Relaxed crystal structures

Rb2NiVF6 (Fm-3m), relaxed in r2SCAN:
{"group": "Fm-3m", "cell": {"a": 8.239}, "sites": [["Rb", "8c", 0.25, 0.25, 0.25], ["Ni", "4a", 0, 0, 0], ["V", "4b", 0.5, 0.5, 0.5], ["F", "24e", 0.2454, 0, 0]]}

RbMnPdF6 (I-4m2), relaxed in r2SCAN:
{"group": "I-4m2", "cell": {"a": 5.845, "c": 8.086}, "sites": [["Rb", "2a", 0, 0, 0], ["Mn", "2c", 0, 0.5, 0.25], ["Pd", "2d", 0, 0.5, 0.75], ["F", "4f", 0, 0.5, 0.0221], ["F", "8h", 0.2362, 0.7362, 0.25]]}

RbMnCrF6 (F-43m), relaxed in r2SCAN:
{"group": "F-43m", "cell": {"a": 8.076}, "sites": [["Rb", "4c", 0.25, 0.25, 0.25], ["Mn", "4a", 0, 0, 0], ["Cr", "4b", 0.5, 0.5, 0.5], ["F", "24f", 0.2608, 0, 0]]}

RbPdCrF6 (Imma), relaxed in r2SCAN:
{"group": "Imma", "cell": {"a": 7.486, "b": 7.333, "c": 10.315}, "sites": [["Rb", "4e", 0, 0.25, 0.6131], ["Pd", "4a", 0, 0, 0], ["Cr", "4c", 0.25, 0.25, 0.25], ["F", "4e", 0, 0.25, 0.8919], ["F", "4e", 0, 0.25, 0.2843], ["F", "16j", 0.2306, 0.0668, 0.1218]]}

RbCrVF6 (Imma), relaxed in r2SCAN:
{"group": "Imma", "cell": {"a": 7.39, "b": 7.275, "c": 10.264}, "sites": [["Rb", "4e", 0, 0.25, 0.6271], ["V", "4a", 0, 0, 0], ["Cr", "4c", 0.25, 0.25, 0.25], ["F", "4e", 0, 0.25, 0.9148], ["F", "4e", 0, 0.25, 0.3101], ["F", "16j", 0.2068, 0.059, 0.1243]]}

RbPtCrF6 (F-43m), relaxed in r2SCAN:
{"group": "F-43m", "cell": {"a": 8.256}, "sites": [["Rb", "4c", 0.25, 0.25, 0.25], ["Pt", "4a", 0, 0, 0], ["Cr", "4b", 0.5, 0.5, 0.5], ["F", "24f", 0.2669, 0, 0]]}
